Relaxed structures from a DFT study of TaCl5 adsorbed on bare Ge(100), with buckled dimers (p(2×2))

They can include metastable forms and reference structures, such as a clean host or a free molecule. Learned potentials proposed many of the starting structures, and made any amorphous part.

A slab (Cl5Ge56H16Ta), relaxed in r2SCAN+rVV10 with the first 32 atoms held:
78
Lattice="11.3135 0 0 0 11.3135 0 0 0 31" pbc="T T F"
H 3.683 0.842 5.007
H 9.322 0.855 5
H 4.815 1.974 5.007
H 10.459 1.992 5
H 0.855 3.665 5
H 6.498 3.683 5.007
H 1.992 4.802 5
H 7.63 4.815 5.007
H 3.665 6.511 5
H 9.34 6.498 5.007
H 4.802 7.649 5
H 10.472 7.63 5.007
H 0.842 9.34 5.007
H 6.511 9.322 5
H 1.974 10.472 5.007
H 7.649 10.459 5
Ge 2.828 0 5.938
Ge 8.485 0 5.938
Ge 0 2.828 5.938
Ge 5.657 2.828 5.938
Ge 2.828 5.657 5.938
Ge 8.485 5.657 5.938
Ge 0 8.485 5.938
Ge 5.657 8.485 5.938
Ge 1.414 1.414 7.353
Ge 7.071 1.414 7.353
Ge 4.243 4.243 7.353
Ge 9.899 4.243 7.353
Ge 1.414 7.071 7.353
Ge 7.071 7.071 7.353
Ge 4.243 9.899 7.353
Ge 9.899 9.899 7.353
Ge 11.312 0.001 8.767
Ge 8.519 2.795 8.76
Ge 2.789 2.87 8.755
Ge 0.012 5.649 8.757
Ge 5.639 5.674 8.76
Ge 2.872 8.441 8.767
Ge 8.444 8.524 8.755
Ge 5.665 11.302 8.757
Ge 4.221 1.431 10.076
Ge 7.079 4.234 10.08
Ge 9.882 7.092 10.076
Ge 1.442 9.871 10.107
Ge 9.916 1.398 10.246
Ge 1.407 4.27 10.251
Ge 4.26 7.053 10.278
Ge 7.043 9.906 10.251
Ge 5.624 2.852 11.449
Ge 8.461 5.689 11.449
Ge 2.836 0.01 11.49
Ge 11.303 8.477 11.49
Ge 0.02 2.82 11.686
Ge 2.825 5.653 11.738
Ge 5.66 8.488 11.738
Ge 8.494 11.294 11.686
Ge 7.029 1.49 12.969
Ge 9.823 4.284 12.968
Ge 1.56 1.459 13.069
Ge 4.203 4.068 13.06
Ge 7.245 7.11 13.059
Ge 1.448 7.224 13.087
Ge 9.855 9.754 13.069
Ge 4.089 9.865 13.087
Ge 0.684 10.63 13.836
Ge 4.915 0.702 13.902
Ge 10.611 6.399 13.901
Ge 6.237 5.077 14.011
Ge 7.981 3.333 14.274
Ge 3.229 2.423 14.709
Ge 8.89 8.085 14.708
Ge 2.371 8.942 14.683
Cl 6.173 5.145 16.378
Cl 6.312 1.736 16.73
Cl 9.585 4.995 16.729
Ta 8.006 3.308 17.006
Cl 9.592 1.715 17.258
Cl 7.35 3.966 19.105

A slab (Cl5Ge56H16Ta), relaxed in r2SCAN+rVV10 with the first 32 atoms held:
78
Lattice="11.3135 0 0 0 11.3135 0 0 0 31" pbc="T T F"
H 3.683 0.842 5.007
H 9.322 0.855 5
H 4.815 1.974 5.007
H 10.459 1.992 5
H 0.855 3.665 5
H 6.498 3.683 5.007
H 1.992 4.802 5
H 7.63 4.815 5.007
H 3.665 6.511 5
H 9.34 6.498 5.007
H 4.802 7.649 5
H 10.472 7.63 5.007
H 0.842 9.34 5.007
H 6.511 9.322 5
H 1.974 10.472 5.007
H 7.649 10.459 5
Ge 2.828 0 5.938
Ge 8.485 0 5.938
Ge 0 2.828 5.938
Ge 5.657 2.828 5.938
Ge 2.828 5.657 5.938
Ge 8.485 5.657 5.938
Ge 0 8.485 5.938
Ge 5.657 8.485 5.938
Ge 1.414 1.414 7.353
Ge 7.071 1.414 7.353
Ge 4.243 4.243 7.353
Ge 9.899 4.243 7.353
Ge 1.414 7.071 7.353
Ge 7.071 7.071 7.353
Ge 4.243 9.899 7.353
Ge 9.899 9.899 7.353
Ge 11.306 0.011 8.757
Ge 8.526 2.789 8.755
Ge 2.785 2.872 8.766
Ge 0.018 5.64 8.759
Ge 5.645 5.665 8.757
Ge 2.867 8.444 8.755
Ge 8.451 8.519 8.76
Ge 5.659 11.312 8.767
Ge 4.218 1.446 10.106
Ge 7.09 4.225 10.076
Ge 9.894 7.082 10.08
Ge 1.438 9.885 10.077
Ge 7.053 9.914 10.246
Ge 9.926 1.406 10.25
Ge 1.396 4.259 10.277
Ge 4.249 7.043 10.25
Ge 8.512 5.628 11.448
Ge 5.67 2.841 11.491
Ge 0.034 8.464 11.45
Ge 2.825 11.307 11.488
Ge 8.475 0.018 11.685
Ge 11.309 2.823 11.737
Ge 2.83 5.659 11.737
Ge 5.636 8.492 11.687
Ge 7.144 7.023 12.968
Ge 9.934 9.819 12.971
Ge 1.563 1.441 13.084
Ge 7.113 1.558 13.067
Ge 4.202 4.086 13.089
Ge 9.723 4.2 13.057
Ge 1.451 7.242 13.059
Ge 4.094 9.852 13.069
Ge 4.97 0.681 13.835
Ge 6.353 4.908 13.901
Ge 0.735 10.606 13.9
Ge 10.731 6.232 14.01
Ge 8.986 7.975 14.276
Ge 3.28 2.367 14.682
Ge 8.078 3.226 14.706
Ge 2.423 8.888 14.707
Cl 10.805 6.168 16.375
Cl 7.393 6.309 16.733
Cl 10.657 9.577 16.73
Ta 8.97 7.998 17.009
Cl 7.38 9.585 17.277
Cl 9.636 7.341 19.105

A slab (Cl5Ge56H16Ta), relaxed in r2SCAN+rVV10 with the first 32 atoms held:
78
Lattice="11.3135 0 0 0 11.3135 0 0 0 31" pbc="T T F"
H 3.683 0.842 5.007
H 9.322 0.855 5
H 4.815 1.974 5.007
H 10.459 1.992 5
H 0.855 3.665 5
H 6.498 3.683 5.007
H 1.992 4.802 5
H 7.63 4.815 5.007
H 3.665 6.511 5
H 9.34 6.498 5.007
H 4.802 7.649 5
H 10.472 7.63 5.007
H 0.842 9.34 5.007
H 6.511 9.322 5
H 1.974 10.472 5.007
H 7.649 10.459 5
Ge 2.828 0 5.938
Ge 8.485 0 5.938
Ge 0 2.828 5.938
Ge 5.657 2.828 5.938
Ge 2.828 5.657 5.938
Ge 8.485 5.657 5.938
Ge 0 8.485 5.938
Ge 5.657 8.485 5.938
Ge 1.414 1.414 7.353
Ge 7.071 1.414 7.353
Ge 4.243 4.243 7.353
Ge 9.899 4.243 7.353
Ge 1.414 7.071 7.353
Ge 7.071 7.071 7.353
Ge 4.243 9.899 7.353
Ge 9.899 9.899 7.353
Ge 11.312 0.001 8.767
Ge 8.519 2.794 8.76
Ge 2.79 2.869 8.755
Ge 0.012 5.648 8.757
Ge 5.64 5.674 8.76
Ge 2.873 8.441 8.767
Ge 8.444 8.524 8.755
Ge 5.665 11.301 8.757
Ge 4.221 1.43 10.076
Ge 7.079 4.234 10.08
Ge 9.882 7.09 10.077
Ge 1.442 9.87 10.106
Ge 9.916 1.397 10.246
Ge 1.408 4.269 10.251
Ge 4.261 7.053 10.278
Ge 7.044 9.905 10.251
Ge 5.625 2.851 11.449
Ge 8.461 5.687 11.45
Ge 2.836 0.009 11.49
Ge 11.303 8.475 11.49
Ge 0.021 2.819 11.686
Ge 2.826 5.652 11.738
Ge 5.661 8.487 11.739
Ge 8.495 11.292 11.685
Ge 7.031 1.489 12.967
Ge 9.825 4.284 12.968
Ge 1.562 1.458 13.069
Ge 4.204 4.067 13.059
Ge 7.246 7.109 13.06
Ge 1.45 7.223 13.087
Ge 9.856 9.752 13.069
Ge 4.091 9.865 13.087
Ge 0.685 10.629 13.836
Ge 4.917 0.702 13.901
Ge 10.614 6.398 13.902
Ge 6.239 5.074 14.012
Ge 7.984 3.331 14.273
Ge 3.231 2.422 14.708
Ge 8.892 8.083 14.708
Ge 2.373 8.942 14.682
Cl 6.172 5.133 16.379
Cl 6.324 1.72 16.724
Cl 9.584 4.992 16.731
Ta 8.009 3.301 17.006
Cl 9.602 1.713 17.259
Cl 7.348 3.952 19.105
